Relaxed structures from a DFT study of these cases:
- Al on In's site with added H near the interface of amorphous HfO2 on amorphous In3GaZn2O8
- Al on In's site near the interface of amorphous HfO2 on amorphous In3GaZn2O8

They can include metastable forms and reference structures, such as a clean host or a free molecule. Learned potentials proposed many of the starting structures, and made any amorphous part.

A periodic cell (AlGa10HHf40In29O160Zn20, charge +1), relaxed in r2SCAN:
261
Lattice="11 0 0 0 11 0 0 0 26.6804" pbc="T T T"
O 4.36 5.729 0.343
In 1.735 9.245 0.26
O 5.074 0.004 0.511
Ga 0.858 4.082 0.747
O 3.483 8.254 0.739
O 10.535 5.401 0.93
In 9.642 1.834 0.957
Zn 5.096 1.874 1.06
O 0.407 7.799 1.139
O 7.015 5.297 1.446
Zn 6.921 7.389 1.423
O 7.427 9.65 1.483
O 8.867 7.342 1.598
In 9.628 9.395 1.798
O 0.6 2.612 1.921
O 0.72 10.226 1.905
In 1.912 0.96 1.954
O 1.958 5.044 2.002
In 4.885 9.503 1.958
In 3.679 6.503 2.126
Zn 7.24 0.421 2.26
In 8.899 5.27 2.348
O 3.59 2.176 2.389
Ga 0.748 6.457 2.404
O 9.25 0.41 2.492
O 6.426 2.267 2.523
Zn 5.929 4.112 2.461
O 9.156 3.206 2.778
O 5.411 7.609 2.775
O 3.156 10.427 2.929
Zn 3.041 3.793 3.301
O 2.13 7.339 3.305
O 4.617 5.017 3.492
O 5.818 10.707 3.544
O 10.537 5.912 3.681
In 1.561 9.259 3.687
Zn 4.291 0.885 3.787
O 10.287 9.097 3.896
Zn 7.762 2.429 3.966
In 0.009 3.414 3.978
O 0.694 1.308 4.273
O 7.926 5.64 4.254
In 9.983 0.126 4.535
In 5.822 6.577 4.662
In 9.287 7.386 4.693
O 1.887 3.91 4.829
O 7.327 8.096 4.93
O 8.046 0.698 4.96
In 6.675 9.954 5.32
O 3.554 1.422 5.439
O 7.099 3.111 5.685
O 9.84 3.688 5.667
O 3.884 6.917 5.669
O 1.887 9.327 5.741
Ga 8.138 4.663 5.861
In 1.581 1.276 6.196
In 2.661 5.268 6.204
O 4.769 9.752 6.338
O 6.353 5.509 6.379
Ga 3.388 8.487 6.468
O 10.73 0.064 6.558
O 10.004 7.952 6.567
Ga 4.322 0.492 6.833
Zn 5.543 3.63 6.889
In 7.682 1.451 6.96
Zn 0.405 9.21 7.019
O 7.489 10.38 7.212
O 5.618 1.625 7.431
O 3.865 4.285 7.544
O 8.855 5.354 7.468
O 1.095 5.507 7.514
In 10.606 3.998 7.687
O 2.791 0.42 7.836
O 0.892 2.294 7.937
Ga 9.249 7.085 7.957
O 9.118 2.341 8.111
Zn 6.505 6.08 8.171
O 2.83 8.13 8.213
In 10.397 0.612 8.588
O 7.644 7.594 8.773
O 6.378 4.12 8.854
Zn 1.565 6.733 8.933
O 0.604 9.752 8.958
In 7.085 9.735 9.106
O 10.528 7.057 9.311
In 2.83 9.936 9.336
Zn 5.475 1.386 9.449
Zn 2.155 2.01 9.384
In 4.362 4.496 9.578
O 5.012 10.455 9.567
O 7.335 1.198 9.747
O 9.108 10.077 9.749
In 8.07 3.365 9.773
O 10.087 4.263 9.816
O 5.366 6.522 9.786
O 4.015 2.484 9.903
Ga 10.5 8.854 10.304
O 2.881 5.948 10.383
O 10.515 1.232 10.546
O 2.385 0.424 10.761
Ga 9.859 5.921 10.781
Al 4.144 7.126 10.901
In 7.11 7.099 10.991
O 1.179 7.903 11.019
H 2.055 8.342 10.957
O 1.689 3.063 11.145
O 3.642 8.789 11.138
O 6.637 9.086 11.142
O 8.046 5.292 11.182
In 8.614 0.612 11.302
O 9.221 7.693 11.333
Ga 5.089 10.076 11.512
In 10.663 3.062 11.668
O 8.541 2.728 11.784
Zn 0.819 0.368 11.89
In 3.55 1.941 11.955
O 4.027 4.078 12.104
In 2.051 4.901 12.112
O 5.381 0.857 12.204
O 10.898 5.286 12.194
O 10.744 9.73 12.162
O 5.105 6.773 12.414
Zn 8.101 4.254 12.925
O 7.978 10.686 13.022
In 1.082 8.339 13.099
In 8.974 8.803 13.116
O 10.767 1.476 13.168
Ga 4.969 5.112 13.25
O 2.538 0.955 13.545
O 5.041 9.799 13.529
O 2.107 6.487 13.553
O 6.415 4.166 13.763
O 1.174 3.852 13.921
O 7.549 7.55 13.904
Zn 5.716 8.011 13.929
O 10.441 7.52 14.063
Hf 6.273 0.378 14.19
O 9.265 4.583 14.418
Hf 0.055 5.587 14.442
Zn 3.324 10.37 14.405
Zn 9.72 0.703 14.726
Hf 1.133 1.998 14.718
O 2.203 8.765 14.788
O 5.197 1.939 15.04
O 4.304 5.3 14.979
O 7.992 0.407 15.398
Hf 3.072 6.921 15.447
O 0.417 10.887 15.369
Zn 8.287 6.72 15.488
O 4.837 7.953 15.647
O 10.397 2.386 15.712
Hf 5.836 3.895 15.746
O 1.496 5.758 16.008
O 5.692 10.688 16.059
O 2.442 2.414 16.214
O 9.994 5.949 16.294
O 3.019 10.776 16.318
O 7.483 2.8 16.358
Hf 9.244 3.883 16.448
O 6.977 5.439 16.354
Hf 1.299 9.732 16.711
Hf 4.302 1.236 16.817
O 7.633 7.952 16.979
Hf 5.78 8.915 17.171
Hf 7.788 0.938 17.333
O 4.682 3.402 17.31
O 2.469 7.815 17.329
O 10.773 8.286 17.395
O 0.076 4.083 17.643
Hf 0.597 6.414 17.74
O 9.475 10.687 17.657
Hf 1.961 3.32 17.92
O 8.588 4.628 18.237
O 5.917 1.258 18.262
O 9.197 2.063 18.295
Hf 7.059 6.013 18.33
Hf 9.002 8.811 18.322
O 5.281 7.366 18.391
O 4.472 9.874 18.506
O 7.192 10.029 18.467
O 1.256 10.664 18.501
O 3.338 1.895 18.658
O 2.155 5.149 18.773
O 0.867 2.117 19.144
Hf 10.45 0.548 19.264
O 5.955 4.815 19.331
Hf 5.222 2.995 19.423
Hf 3.576 8.13 19.363
Hf 10.008 3.663 19.472
O 10.643 5.855 19.541
O 8.316 7.19 19.471
O 1.452 7.693 19.746
O 9.983 9.476 19.997
Hf 5.875 10.68 20.015
Hf 2.481 0.668 20.079
O 6.813 2.424 20.475
O 4.503 1.024 20.702
O 9.797 1.929 20.742
Hf 1.504 5.761 20.682
O 3.606 6.575 20.667
O 2.7 9.692 20.72
O 8.686 4.51 20.761
O 5.071 9.024 20.898
O 0.622 0.171 21.023
O 4.291 3.679 21.137
O 0.463 3.978 21.062
Hf 9.267 6.359 21.158
Hf 0.684 9.063 21.198
O 7.323 10.644 21.351
O 2.291 1.916 21.709
O 0.082 6.974 21.903
Hf 7.458 3.456 21.986
Hf 0.309 2.129 22.094
O 8 7.63 22.089
Hf 4.398 5.485 22.216
O 6.411 5.194 22.391
Hf 4.14 2.137 22.643
O 2.256 5.627 22.561
Hf 3.898 9.119 22.582
Hf 8.192 9.543 22.667
O 1.953 8.555 22.821
O 10.206 9.401 22.802
O 4.197 0.016 23.105
O 8.865 5.404 23.107
O 6.177 2.341 23.252
O 8.874 2.625 23.285
O 4.8 7.36 23.276
O 4.034 4.045 23.623
O 0.605 0.665 23.733
O 0.431 3.24 23.821
Hf 7.256 6.595 23.81
Hf 1.35 6.865 23.847
O 7.269 8.656 24.273
O 8.61 10.934 24.261
O 3.211 1.823 24.548
Hf 9.726 4.204 24.541
Hf 7.513 1.718 24.698
Hf 10.501 10.249 24.697
O 6.133 0.188 24.926
O 10.931 5.904 24.923
O 3.736 9.189 24.863
O 5.756 5.788 25.004
O 2.805 6.3 25.073
O 0.583 8.501 25.246
Hf 4.128 0.111 25.252
Hf 1.178 1.893 25.272
O 8.062 3.514 25.515
O 8.392 6.284 25.519
Hf 3.883 4.307 25.597
Hf 4.488 7.377 25.601
Hf 7.282 9.893 26.083
O 10.846 0.57 26.208
O 10.615 3.133 26.209
O 9.291 9.153 26.226
O 5.329 3.131 26.322
O 2.193 3.499 26.29
Zn 6.782 4.707 26.313
Hf 10.032 7.114 26.364
O 2.392 0.306 26.506
O 6.043 8.289 26.57
O 7.927 0.965 26.662

A periodic cell (AlGa10HHf40In29O160Zn20, charge +1), relaxed in r2SCAN:
261
Lattice="11 0 0 0 11 0 0 0 26.6804" pbc="T T T"
In 1.721 9.262 0.248
O 4.348 5.756 0.336
O 5.038 0.033 0.527
Ga 0.85 4.088 0.75
O 3.469 8.278 0.738
O 10.522 5.406 0.925
In 9.633 1.847 0.951
Zn 5.033 1.896 1.089
O 0.403 7.805 1.138
O 7.011 5.324 1.425
Zn 6.907 7.412 1.426
O 7.409 9.656 1.472
O 8.857 7.351 1.617
In 9.604 9.406 1.783
O 0.585 2.626 1.93
O 0.693 10.242 1.889
In 1.892 0.972 1.976
O 1.95 5.056 1.998
In 4.856 9.525 1.963
In 3.659 6.524 2.116
Zn 7.205 0.455 2.192
In 8.884 5.258 2.338
Zn 5.907 4.134 2.41
Ga 0.732 6.457 2.403
O 9.223 0.419 2.47
O 3.566 2.178 2.455
O 6.427 2.3 2.488
O 9.147 3.204 2.795
O 5.386 7.627 2.772
O 3.119 10.425 2.964
Zn 3.029 3.826 3.327
O 2.109 7.347 3.312
O 4.613 5.032 3.465
O 5.789 10.747 3.519
O 10.515 5.911 3.67
In 1.502 9.258 3.661
Zn 4.236 0.869 3.86
O 10.261 9.114 3.893
Zn 7.713 2.442 3.962
In 0.006 3.418 4
O 0.701 1.307 4.281
O 7.898 5.616 4.253
In 9.95 0.167 4.491
In 5.806 6.554 4.646
In 9.237 7.381 4.633
O 1.868 3.986 4.839
O 8.014 0.713 4.946
O 7.288 8.098 4.885
In 6.669 9.969 5.273
O 3.511 1.372 5.531
O 7.061 3.102 5.703
O 9.834 3.693 5.683
O 3.86 6.906 5.663
O 1.83 9.302 5.745
Ga 8.111 4.646 5.869
In 1.547 1.15 6.238
In 2.614 5.281 6.28
Ga 3.396 8.534 6.316
O 4.765 9.765 6.281
O 6.319 5.506 6.382
O 10.65 0.049 6.514
O 9.926 7.873 6.529
Ga 4.282 0.448 6.946
Zn 5.51 3.619 6.927
Zn 0.262 9.181 6.935
In 7.644 1.434 6.961
O 7.453 10.364 7.188
O 5.584 1.614 7.467
O 8.798 5.288 7.495
O 3.861 4.331 7.596
In 10.59 3.972 7.711
O 1.097 5.513 7.654
O 2.744 0.252 7.919
O 0.875 2.243 7.938
Ga 9.153 7.035 7.929
O 9.087 2.32 8.108
Zn 6.417 6.062 8.187
O 3.074 8.056 8.184
H 3.89 7.611 8.489
In 10.35 0.577 8.573
O 7.562 7.577 8.746
O 0.551 9.716 8.811
O 6.326 4.145 8.91
In 7.058 9.719 9.091
Zn 1.417 6.631 9.209
O 10.382 6.992 9.296
Zn 2.146 1.897 9.379
Zn 5.445 1.306 9.49
In 2.642 9.76 9.557
O 4.978 10.376 9.575
O 7.316 1.163 9.735
In 4.322 4.458 9.65
O 9.1 10.037 9.712
In 8.032 3.341 9.776
O 10.05 4.227 9.826
O 5.231 6.643 9.754
O 3.989 2.425 9.895
Ga 10.499 8.799 10.253
O 10.489 1.191 10.533
O 2.877 5.896 10.478
O 1.256 8.044 10.67
O 2.349 0.389 10.807
Ga 9.793 5.894 10.803
Al 4.092 7.109 11.048
In 7.079 7.113 10.976
O 1.687 3.004 11.145
O 7.986 5.276 11.178
O 6.706 9.12 11.162
In 8.588 0.558 11.288
O 9.185 7.666 11.345
O 3.694 8.79 11.317
Ga 5.132 10.047 11.534
In 10.645 3.031 11.627
O 8.519 2.694 11.775
Zn 0.782 0.35 11.917
In 3.561 1.889 11.956
O 4.089 4.028 12.077
O 10.8 9.677 12.1
O 5.411 0.837 12.198
In 2.071 4.784 12.165
O 10.904 5.252 12.167
O 5.212 6.733 12.432
In 1.306 8.259 12.771
Zn 8.098 4.219 12.922
In 9.109 8.782 13.132
O 8.073 10.687 13.07
O 10.779 1.487 13.163
Ga 4.995 5.072 13.258
O 2.281 6.468 13.429
O 2.571 0.964 13.569
O 5.122 9.798 13.573
O 6.431 4.124 13.79
O 1.195 3.855 13.945
O 10.651 7.518 13.924
O 7.645 7.6 13.96
Zn 5.805 8.012 13.956
Hf 6.308 0.382 14.208
O 9.261 4.602 14.404
Hf 0.053 5.609 14.402
Zn 3.345 10.343 14.369
O 2.229 8.748 14.649
Zn 9.715 0.697 14.692
Hf 1.139 1.981 14.725
O 4.314 5.29 14.971
O 5.207 1.93 15.062
O 8.004 0.43 15.419
Hf 3.091 6.96 15.382
O 0.426 10.914 15.371
Zn 8.284 6.713 15.524
O 4.87 7.946 15.649
O 10.39 2.39 15.694
Hf 5.828 3.896 15.768
O 1.505 5.815 15.942
O 5.725 10.699 16.089
O 2.446 2.391 16.222
O 10.008 5.973 16.257
O 3.042 10.744 16.293
O 7.489 2.821 16.379
Hf 9.262 3.89 16.426
O 6.953 5.457 16.365
Hf 1.315 9.732 16.684
Hf 4.305 1.215 16.821
O 7.635 7.953 17.006
Hf 5.79 8.921 17.178
Hf 7.792 0.954 17.343
O 4.656 3.407 17.324
O 2.465 7.843 17.284
O 10.773 8.297 17.384
O 0.106 4.103 17.611
Hf 0.621 6.431 17.698
O 9.473 10.699 17.665
Hf 1.992 3.329 17.913
O 8.614 4.656 18.216
O 5.922 1.269 18.274
O 9.217 2.082 18.287
Hf 7.068 6.021 18.337
Hf 9.012 8.822 18.327
O 5.283 7.379 18.406
O 4.474 9.893 18.508
O 7.198 10.035 18.483
O 1.263 10.671 18.478
O 3.346 1.888 18.661
O 2.171 5.174 18.748
O 0.88 2.136 19.133
Hf 10.465 0.565 19.25
O 5.968 4.812 19.33
Hf 5.223 2.997 19.427
Hf 3.587 8.147 19.364
Hf 10.031 3.682 19.45
O 10.661 5.871 19.521
O 8.325 7.199 19.48
O 1.468 7.713 19.734
O 9.991 9.486 19.999
Hf 5.882 10.694 20.018
Hf 2.487 0.675 20.079
O 6.815 2.427 20.483
O 4.507 1.036 20.709
O 9.81 1.946 20.731
O 8.696 4.514 20.744
Hf 1.515 5.778 20.659
O 3.613 6.587 20.665
O 2.705 9.705 20.724
O 5.072 9.036 20.899
O 0.628 0.184 21.013
O 4.288 3.691 21.136
O 0.474 3.994 21.051
Hf 9.279 6.361 21.144
Hf 0.69 9.075 21.189
O 7.324 10.655 21.36
O 2.295 1.926 21.708
O 0.09 6.986 21.891
Hf 7.47 3.468 21.981
Hf 0.314 2.146 22.086
O 8.011 7.627 22.088
Hf 4.396 5.493 22.214
O 6.411 5.201 22.386
O 2.256 5.636 22.55
Hf 4.142 2.147 22.644
Hf 3.897 9.134 22.582
Hf 8.198 9.54 22.658
O 1.953 8.566 22.82
O 10.211 9.41 22.796
O 4.198 0.029 23.11
O 8.863 5.395 23.097
O 6.181 2.353 23.255
O 8.878 2.625 23.283
O 4.795 7.374 23.278
O 4.033 4.053 23.625
O 0.605 0.675 23.728
O 0.428 3.252 23.819
Hf 7.257 6.595 23.802
Hf 1.346 6.872 23.831
O 7.27 8.657 24.264
O 8.604 10.931 24.258
Hf 9.722 4.21 24.539
O 3.207 1.834 24.55
Hf 7.514 1.718 24.69
Hf 10.501 10.257 24.687
O 6.127 0.195 24.936
O 10.928 5.913 24.916
O 3.723 9.205 24.866
O 5.752 5.798 24.997
O 2.798 6.309 25.064
O 0.577 8.508 25.242
Hf 4.12 0.124 25.259
Hf 1.173 1.901 25.27
O 8.055 3.513 25.513
O 8.395 6.285 25.511
Hf 3.867 4.327 25.596
Hf 4.481 7.39 25.592
Hf 7.283 9.888 26.067
O 10.834 0.58 26.198
O 10.61 3.141 26.21
O 9.287 9.153 26.223
O 2.184 3.507 26.293
Zn 6.773 4.711 26.299
O 5.298 3.162 26.361
Hf 10.032 7.117 26.36
O 2.378 0.326 26.514
O 6.035 8.3 26.557
O 7.922 0.966 26.66

A periodic cell (AlGa10HHf40In29O160Zn20, charge +1), relaxed in r2SCAN:
261
Lattice="11 0 0 0 11 0 0 0 26.6804" pbc="T T T"
O 4.341 5.758 0.335
In 1.715 9.264 0.259
O 5.047 0.03 0.517
Ga 0.841 4.091 0.746
O 3.468 8.279 0.729
In 9.63 1.846 0.948
O 10.511 5.406 0.915
Zn 5.043 1.892 1.091
O 0.392 7.805 1.13
O 7.006 5.314 1.425
Zn 6.897 7.401 1.423
O 7.404 9.669 1.477
O 8.846 7.352 1.597
In 9.607 9.401 1.784
O 0.581 2.626 1.921
O 0.695 10.238 1.899
In 1.888 0.975 1.978
O 1.941 5.065 1.989
In 4.858 9.527 1.961
In 3.653 6.528 2.116
Zn 7.21 0.443 2.252
In 8.88 5.268 2.343
Zn 5.905 4.137 2.433
Ga 0.726 6.466 2.404
O 9.227 0.418 2.464
O 3.567 2.183 2.452
O 6.43 2.299 2.489
O 9.152 3.212 2.788
O 5.383 7.63 2.766
O 3.124 10.434 2.943
Zn 3.023 3.831 3.32
O 2.103 7.358 3.3
O 4.605 5.042 3.472
O 5.776 10.739 3.54
O 10.505 5.926 3.668
In 1.524 9.269 3.686
Zn 4.225 0.872 3.861
O 10.254 9.109 3.889
Zn 7.725 2.47 3.956
In 0.006 3.416 4.005
O 0.697 1.305 4.272
O 7.888 5.635 4.254
In 9.944 0.159 4.488
In 9.227 7.393 4.648
In 5.77 6.588 4.665
O 1.864 3.999 4.826
O 8.002 0.726 4.917
O 7.275 8.11 4.903
In 6.638 9.971 5.304
O 3.515 1.35 5.543
O 7.048 3.13 5.689
O 9.811 3.694 5.676
O 3.831 6.937 5.668
O 1.852 9.387 5.748
Ga 8.101 4.674 5.874
In 1.548 1.098 6.227
In 2.616 5.299 6.271
O 6.317 5.535 6.389
O 4.765 9.732 6.369
O 10.633 0.044 6.505
O 9.926 7.887 6.54
Ga 3.35 8.508 6.492
In 7.657 1.464 6.919
Zn 5.514 3.623 6.924
Zn 0.295 9.176 6.943
Ga 4.284 0.433 6.964
O 7.516 10.39 7.174
O 5.602 1.599 7.463
O 8.798 5.301 7.503
O 3.856 4.311 7.576
O 1.078 5.494 7.62
In 10.602 3.97 7.694
O 0.871 2.222 7.924
Ga 9.156 7.045 7.939
O 2.748 0.274 7.954
O 9.084 2.329 8.1
Zn 6.378 6.112 8.178
O 2.796 8.075 8.201
In 10.337 0.607 8.556
O 7.568 7.614 8.779
O 0.438 9.758 8.834
O 6.337 4.141 8.888
Zn 1.505 6.756 9.061
In 7.066 9.747 9.057
Zn 2.184 1.853 9.336
O 10.387 7.009 9.305
Zn 5.487 1.341 9.483
In 2.55 9.695 9.509
In 4.33 4.464 9.62
O 5.074 10.382 9.584
O 7.346 1.214 9.788
In 8.044 3.358 9.775
O 10.078 4.213 9.822
O 5.345 6.578 9.831
O 9.03 10.039 9.813
O 4.005 2.427 9.884
Ga 10.462 8.804 10.279
O 2.897 5.92 10.439
O 10.551 1.188 10.528
O 1.212 8.069 10.7
O 2.41 0.332 10.81
Ga 9.843 5.887 10.782
Al 4.119 7.119 10.983
In 7.108 7.051 10.993
O 1.716 2.998 11.136
O 8.044 5.24 11.184
In 8.67 0.614 11.312
O 3.671 8.779 11.298
O 6.607 9.089 11.284
O 9.165 7.659 11.384
Ga 4.977 10.113 11.508
In 10.684 3.033 11.625
O 8.567 2.696 11.801
Zn 0.83 0.335 11.92
In 3.548 1.932 11.939
H 7.208 9.609 11.96
O 4.093 4.051 12.067
In 2.083 4.823 12.106
O 5.37 0.847 12.2
O 10.93 5.257 12.167
O 10.791 9.694 12.162
O 5.207 6.758 12.437
In 1.351 8.261 12.769
Zn 8.124 4.214 12.936
O 7.888 10.48 12.875
O 10.788 1.466 13.166
Ga 4.998 5.091 13.246
In 9.201 8.729 13.215
O 2.28 6.449 13.449
O 2.577 0.964 13.549
O 5.09 9.81 13.584
O 6.435 4.127 13.764
O 1.234 3.848 13.912
Zn 5.799 8.019 13.949
O 10.719 7.5 13.963
O 7.653 7.606 13.974
Hf 6.28 0.386 14.188
O 9.29 4.591 14.407
Hf 0.096 5.581 14.411
Zn 3.328 10.354 14.377
Hf 1.188 1.999 14.708
O 2.251 8.739 14.653
Zn 9.807 0.715 14.77
O 5.187 1.921 15.044
O 4.336 5.289 14.972
O 8.045 0.419 15.275
Hf 3.104 6.946 15.388
O 0.488 10.911 15.378
Zn 8.291 6.689 15.526
O 4.88 7.952 15.648
O 10.447 2.401 15.705
Hf 5.839 3.886 15.744
O 1.531 5.78 15.961
O 5.816 10.732 16.115
O 2.473 2.395 16.219
O 7.506 2.782 16.317
O 10.023 5.96 16.261
O 3.088 10.732 16.302
Hf 9.266 3.876 16.426
O 6.97 5.431 16.359
Hf 1.349 9.713 16.696
Hf 4.326 1.22 16.836
O 7.637 7.937 16.997
Hf 5.795 8.914 17.182
Hf 7.783 0.909 17.267
O 4.703 3.392 17.317
O 2.479 7.836 17.281
O 10.788 8.29 17.375
O 0.097 4.094 17.62
O 9.469 10.681 17.606
Hf 0.625 6.42 17.705
Hf 1.978 3.321 17.911
O 8.603 4.632 18.207
O 5.949 1.266 18.276
O 9.192 2.054 18.257
Hf 7.067 6.012 18.335
Hf 9.018 8.807 18.312
O 5.293 7.374 18.406
O 4.488 9.891 18.502
O 7.211 10.021 18.477
O 1.268 10.661 18.471
O 3.35 1.894 18.658
O 2.172 5.157 18.751
O 0.873 2.118 19.116
Hf 10.453 0.552 19.225
O 5.967 4.818 19.339
Hf 5.233 2.997 19.433
Hf 10.014 3.663 19.447
Hf 3.597 8.145 19.378
O 10.658 5.864 19.515
O 8.329 7.189 19.468
O 1.472 7.704 19.727
O 9.993 9.492 19.971
Hf 5.891 10.697 20.013
Hf 2.484 0.675 20.076
O 6.816 2.431 20.493
O 4.508 1.032 20.702
O 9.805 1.93 20.707
O 8.688 4.508 20.733
Hf 1.51 5.767 20.66
O 3.611 6.578 20.661
O 2.703 9.704 20.717
O 5.069 9.036 20.892
O 0.621 0.178 20.997
O 0.464 3.982 21.039
O 4.285 3.688 21.135
Hf 9.276 6.353 21.144
Hf 0.689 9.072 21.183
O 7.326 10.65 21.356
O 2.287 1.922 21.702
O 0.087 6.982 21.881
Hf 7.467 3.476 21.992
Hf 0.302 2.133 22.082
O 8.012 7.623 22.082
Hf 4.391 5.491 22.22
O 6.404 5.204 22.386
O 2.248 5.633 22.547
Hf 4.139 2.147 22.643
Hf 3.897 9.135 22.585
Hf 8.195 9.536 22.659
O 1.952 8.565 22.81
O 10.21 9.406 22.784
O 4.196 0.032 23.104
O 8.855 5.385 23.085
O 6.177 2.354 23.25
O 8.887 2.618 23.269
O 4.793 7.372 23.27
O 4.028 4.051 23.625
O 0.601 0.671 23.72
O 0.428 3.247 23.809
Hf 7.251 6.596 23.803
Hf 1.344 6.874 23.833
O 8.608 10.928 24.246
O 7.265 8.656 24.261
O 3.203 1.831 24.545
Hf 9.723 4.207 24.534
Hf 7.518 1.71 24.681
Hf 10.501 10.253 24.684
O 6.127 0.193 24.925
O 10.924 5.912 24.907
O 3.729 9.205 24.855
O 5.747 5.799 24.998
O 2.797 6.311 25.058
O 0.577 8.507 25.237
Hf 4.12 0.124 25.258
Hf 1.171 1.899 25.266
O 8.044 3.517 25.487
O 8.392 6.282 25.499
Hf 3.862 4.328 25.599
Hf 4.48 7.392 25.595
Hf 7.279 9.897 26.075
O 10.836 0.573 26.192
O 10.602 3.137 26.2
O 9.283 9.156 26.217
O 2.175 3.51 26.285
Zn 6.766 4.699 26.301
O 5.29 3.159 26.359
Hf 10.024 7.116 26.355
O 2.379 0.325 26.509
O 7.928 0.97 26.64
O 6.036 8.301 26.558
